Relaxed structures from a DFT study of TiI2 adsorbed on Si-terminated C54-TiSi2(111)

They can include metastable forms and reference structures, such as a clean host or a free molecule. Learned potentials proposed many of the starting structures, and made any amorphous part.

A slab (I2Si48Ti25), relaxed in rev-vdW-DF2 with the first 30 atoms held:
75
Lattice="11.8869 0 0 -3.2621 11.4608 0 0 0 22.5" pbc="T T F"
Si 0.07 2.651 6
Si 6.014 2.651 6
Si 2.945 6.471 6
Si 8.889 6.471 6
Si -0.123 10.292 6
Si 5.82 10.292 6
Si 3.042 1.896 6.934
Si 8.986 1.896 6.934
Si -0.026 5.716 6.934
Si 5.917 5.716 6.934
Si 2.849 9.536 6.934
Si 8.792 9.536 6.934
Ti 5.072 0.384 7.256
Ti 11.016 0.384 7.256
Ti 2.004 4.204 7.256
Ti 7.947 4.204 7.256
Ti -1.065 8.024 7.256
Ti 4.879 8.024 7.256
Ti -0.968 3.448 8.19
Ti 4.975 3.448 8.19
Ti 1.907 7.269 8.19
Ti 7.85 7.269 8.19
Ti -1.162 11.089 8.19
Ti 4.782 11.089 8.19
Si 1.062 1.936 8.512
Si 7.005 1.936 8.512
Si 3.937 5.757 8.512
Si 9.88 5.757 8.512
Si 0.868 9.577 8.512
Si 6.812 9.577 8.512
Si 0.904 5.044 9.45
Si 6.896 5.034 9.447
Si 3.979 1.204 9.456
Si 9.937 1.209 9.461
Si -2.15 8.848 9.456
Si 3.812 8.849 9.466
Si 2.882 3.454 9.728
Si 8.88 3.456 9.746
Si -0.148 7.288 9.734
Si 5.797 7.256 9.741
Si 2.726 11.09 9.739
Si 8.665 11.089 9.732
Si -0.049 2.713 10.512
Si 5.909 2.678 10.545
Si 2.797 6.511 10.525
Si 8.763 6.504 10.52
Si 5.698 10.342 10.546
Si -0.255 10.331 10.552
Ti 4.846 4.972 10.993
Ti 1.994 1.192 11.138
Ti 7.734 8.809 11.138
Ti 7.938 1.191 11.166
Ti -1.075 5.005 11.15
Ti 1.808 8.83 11.163
Ti 4.939 0.437 11.906
Ti 10.866 0.453 11.898
Ti 7.792 4.289 11.887
Ti -1.222 8.094 11.886
Ti 4.765 8.104 11.902
Ti 1.909 4.285 12.017
Si 3.885 2.752 12.176
Si 9.726 2.756 12.283
Si 0.72 6.575 12.3
Si -2.331 10.395 12.258
Si 3.63 10.39 12.272
Si 6.612 6.539 12.375
Si 0.167 2.609 12.848
Si 8.989 6.454 12.868
Si 3.016 6.585 12.901
Si 0 10.277 12.918
Si 5.961 10.258 12.912
Si 6.151 2.643 12.966
Ti 4.914 4.958 13.731
I 2.622 3.92 14.964
I 6.251 5.488 15.931

A slab (I2Si48Ti25), relaxed in rev-vdW-DF2 with the first 30 atoms held:
75
Lattice="11.8869 0 0 -3.2621 11.4608 0 0 0 22.5" pbc="T T F"
Si 0.07 2.651 6
Si 6.014 2.651 6
Si 2.945 6.471 6
Si 8.889 6.471 6
Si -0.123 10.292 6
Si 5.82 10.292 6
Si 3.042 1.896 6.934
Si 8.986 1.896 6.934
Si -0.026 5.716 6.934
Si 5.917 5.716 6.934
Si 2.849 9.536 6.934
Si 8.792 9.536 6.934
Ti 5.072 0.384 7.256
Ti 11.016 0.384 7.256
Ti 2.004 4.204 7.256
Ti 7.947 4.204 7.256
Ti -1.065 8.024 7.256
Ti 4.879 8.024 7.256
Ti -0.968 3.448 8.19
Ti 4.975 3.448 8.19
Ti 1.907 7.269 8.19
Ti 7.85 7.269 8.19
Ti -1.162 11.089 8.19
Ti 4.782 11.089 8.19
Si 1.062 1.936 8.512
Si 7.005 1.936 8.512
Si 3.937 5.757 8.512
Si 9.88 5.757 8.512
Si 0.868 9.577 8.512
Si 6.812 9.577 8.512
Si 0.903 5.038 9.448
Si 3.982 1.204 9.455
Si 9.936 1.215 9.463
Si 6.897 5.038 9.457
Si -2.148 8.845 9.456
Si 3.813 8.851 9.461
Si 2.881 3.459 9.727
Si -0.15 7.282 9.727
Si 5.793 7.261 9.739
Si 2.724 11.091 9.727
Si 8.665 11.088 9.731
Si 8.875 3.465 9.765
Si -0.044 2.714 10.532
Si 5.906 2.699 10.5
Si 2.792 6.516 10.527
Si 8.758 6.504 10.516
Si 5.696 10.342 10.548
Si -0.256 10.33 10.555
Ti 4.832 4.982 10.991
Ti 1.994 1.188 11.139
Ti 1.803 8.829 11.143
Ti 7.735 8.813 11.133
Ti 7.934 1.196 11.169
Ti -1.072 5.013 11.157
Ti 4.928 0.407 11.898
Ti 10.878 0.446 11.899
Ti -1.196 8.098 11.879
Ti 4.761 8.097 11.91
Ti 1.909 4.276 12.004
Ti 7.796 4.283 11.995
Si 3.893 2.745 12.159
Si -2.322 10.388 12.25
Si 9.755 2.744 12.276
Si 0.742 6.57 12.299
Si 3.637 10.379 12.25
Si 6.624 6.56 12.366
Si 6.172 2.495 12.872
Si 0.201 2.586 12.877
Si 3.051 6.536 12.899
Si 9.008 6.492 12.855
Si 0.006 10.256 12.927
Si 5.965 10.264 12.914
Ti 5.006 4.866 13.637
I 2.818 3.985 15.077
I 7.287 4.415 15.169

A slab (I2Si48Ti25, net moment 0.5 μB), relaxed in rev-vdW-DF2 with the first 30 atoms held:
75
Lattice="11.8869 0 0 -3.2621 11.4608 0 0 0 22.5" pbc="T T F"
Si 0.07 2.651 6
Si 6.014 2.651 6
Si 2.945 6.471 6
Si 8.889 6.471 6
Si -0.123 10.292 6
Si 5.82 10.292 6
Si 3.042 1.896 6.934
Si 8.986 1.896 6.934
Si -0.026 5.716 6.934
Si 5.917 5.716 6.934
Si 2.849 9.536 6.934
Si 8.792 9.536 6.934
Ti 5.072 0.384 7.256
Ti 11.016 0.384 7.256
Ti 2.004 4.204 7.256
Ti 7.947 4.204 7.256
Ti -1.065 8.024 7.256
Ti 4.879 8.024 7.256
Ti -0.968 3.448 8.19
Ti 4.975 3.448 8.19
Ti 1.907 7.269 8.19
Ti 7.85 7.269 8.19
Ti -1.162 11.089 8.19
Ti 4.782 11.089 8.19
Si 1.062 1.936 8.512
Si 7.005 1.936 8.512
Si 3.937 5.757 8.512
Si 9.88 5.757 8.512
Si 0.868 9.577 8.512
Si 6.812 9.577 8.512
Si 0.903 5.039 9.449
Si 3.982 1.204 9.455
Si 9.937 1.216 9.463
Si 6.898 5.038 9.456
Si -2.148 8.846 9.456
Si 3.813 8.851 9.461
Si 2.882 3.46 9.729
Si -0.15 7.283 9.728
Si 5.794 7.262 9.739
Si 2.725 11.091 9.727
Si 8.664 11.089 9.731
Si 8.875 3.465 9.765
Si -0.043 2.716 10.53
Si 5.905 2.699 10.5
Si 2.793 6.516 10.526
Si 8.758 6.505 10.517
Si 5.696 10.342 10.548
Si -0.256 10.33 10.556
Ti 4.834 4.984 10.992
Ti 1.994 1.188 11.14
Ti 1.803 8.828 11.144
Ti 7.734 8.815 11.133
Ti 7.934 1.197 11.169
Ti -1.073 5.013 11.157
Ti 4.928 0.405 11.899
Ti 10.878 0.447 11.9
Ti -1.198 8.098 11.879
Ti 4.762 8.097 11.909
Ti 1.911 4.279 12.008
Ti 7.794 4.284 11.995
Si 3.891 2.743 12.163
Si -2.322 10.388 12.25
Si 9.753 2.745 12.277
Si 0.739 6.57 12.3
Si 3.637 10.379 12.25
Si 6.626 6.562 12.363
Si 6.173 2.492 12.872
Si 0.2 2.586 12.875
Si 3.047 6.542 12.899
Si 9.008 6.492 12.858
Si 0.005 10.256 12.927
Si 5.965 10.264 12.914
Ti 4.998 4.866 13.634
I 2.806 3.981 15.074
I 7.28 4.401 15.167

A slab (I2Si48Ti25), relaxed in rev-vdW-DF2 with the first 30 atoms held:
75
Lattice="11.8869 0 0 -3.2621 11.4608 0 0 0 22.5" pbc="T T F"
Si 0.07 2.651 6
Si 6.014 2.651 6
Si 2.945 6.471 6
Si 8.889 6.471 6
Si -0.123 10.292 6
Si 5.82 10.292 6
Si 3.042 1.896 6.934
Si 8.986 1.896 6.934
Si -0.026 5.716 6.934
Si 5.917 5.716 6.934
Si 2.849 9.536 6.934
Si 8.792 9.536 6.934
Ti 5.072 0.384 7.256
Ti 11.016 0.384 7.256
Ti 2.004 4.204 7.256
Ti 7.947 4.204 7.256
Ti -1.065 8.024 7.256
Ti 4.879 8.024 7.256
Ti -0.968 3.448 8.19
Ti 4.975 3.448 8.19
Ti 1.907 7.269 8.19
Ti 7.85 7.269 8.19
Ti -1.162 11.089 8.19
Ti 4.782 11.089 8.19
Si 1.062 1.936 8.512
Si 7.005 1.936 8.512
Si 3.937 5.757 8.512
Si 9.88 5.757 8.512
Si 0.868 9.577 8.512
Si 6.812 9.577 8.512
Si 4.02 1.224 9.453
Si 9.938 1.205 9.457
Si 6.869 5.034 9.455
Si 0.911 5.054 9.451
Si -2.153 8.841 9.454
Si 3.801 8.849 9.462
Si 2.887 3.472 9.723
Si 8.866 3.456 9.732
Si -0.146 7.29 9.743
Si 5.799 7.278 9.733
Si 2.736 11.091 9.745
Si 8.662 11.077 9.725
Si -0.066 2.706 10.517
Si 5.922 2.705 10.532
Si 2.826 6.525 10.533
Si -0.247 10.324 10.549
Si 5.699 10.33 10.545
Si 8.768 6.514 10.55
Ti 1.969 1.171 11.001
Ti 7.935 1.171 11.12
Ti 4.868 5.005 11.142
Ti 7.753 8.834 11.139
Ti -1.064 5.001 11.177
Ti 1.796 8.835 11.167
Ti 4.939 0.443 11.904
Ti 10.883 0.444 11.897
Ti 7.792 4.275 11.888
Ti -1.204 8.09 11.906
Ti 4.755 8.103 11.892
Ti 1.898 4.233 12.012
Si 3.845 2.682 12.171
Si 9.698 2.723 12.279
Si 0.751 6.572 12.273
Si 6.683 6.578 12.272
Si -2.28 10.426 12.276
Si 3.628 10.386 12.283
Si 0.104 2.612 12.885
Si 6.19 2.577 12.895
Si 3.073 6.486 12.882
Si 9.01 6.458 12.918
Si 5.967 10.257 12.909
Si 0.025 10.266 12.961
Ti 2.041 1.115 13.735
I 2.772 3.575 14.908
I -2.015 11.442 15.968

A slab (I2Si48Ti25), relaxed in rev-vdW-DF2 with the first 30 atoms held:
75
Lattice="11.8869 0 0 -3.2621 11.4608 0 0 0 22.5" pbc="T T F"
Si 0.07 2.651 6
Si 6.014 2.651 6
Si 2.945 6.471 6
Si 8.889 6.471 6
Si -0.123 10.292 6
Si 5.82 10.292 6
Si 3.042 1.896 6.934
Si 8.986 1.896 6.934
Si -0.026 5.716 6.934
Si 5.917 5.716 6.934
Si 2.849 9.536 6.934
Si 8.792 9.536 6.934
Ti 5.072 0.384 7.256
Ti 11.016 0.384 7.256
Ti 2.004 4.204 7.256
Ti 7.947 4.204 7.256
Ti -1.065 8.024 7.256
Ti 4.879 8.024 7.256
Ti -0.968 3.448 8.19
Ti 4.975 3.448 8.19
Ti 1.907 7.269 8.19
Ti 7.85 7.269 8.19
Ti -1.162 11.089 8.19
Ti 4.782 11.089 8.19
Si 1.062 1.936 8.512
Si 7.005 1.936 8.512
Si 3.937 5.757 8.512
Si 9.88 5.757 8.512
Si 0.868 9.577 8.512
Si 6.812 9.577 8.512
Si -2.116 8.855 9.446
Si 3.779 8.864 9.449
Si 3.987 1.208 9.456
Si 9.949 1.208 9.466
Si 0.925 5.029 9.46
Si 6.854 5.024 9.456
Si 2.915 3.448 9.732
Si 8.864 3.45 9.739
Si -0.131 7.277 9.747
Si 5.756 7.274 9.726
Si 2.727 11.108 9.735
Si 8.671 11.076 9.741
Si -0.052 2.701 10.546
Si 2.826 6.532 10.512
Si 8.786 6.498 10.545
Si -0.248 10.324 10.521
Si 5.671 10.33 10.526
Si 5.883 2.69 10.553
Ti 7.721 8.792 10.992
Ti 1.984 1.168 11.138
Ti 4.869 5.011 11.138
Ti 7.945 1.189 11.163
Ti -1.073 5.01 11.166
Ti 1.8 8.825 11.151
Ti 4.915 0.454 11.886
Ti 10.901 0.462 11.904
Ti 1.854 4.272 11.897
Ti 7.815 4.257 11.906
Ti -1.22 8.109 11.886
Ti 4.784 8.105 12.017
Si 6.76 6.572 12.174
Si 9.768 2.749 12.271
Si 3.805 2.755 12.258
Si 0.712 6.575 12.285
Si 3.594 10.395 12.3
Si -2.399 10.358 12.374
Si 3.041 6.429 12.847
Si 0.212 2.616 12.913
Si 6.136 2.638 12.918
Si -0.022 10.273 12.869
Si 5.889 10.407 12.901
Si 9.025 6.463 12.967
Ti 7.791 8.781 13.73
I 5.497 7.736 14.96
I 9.115 9.303 15.938
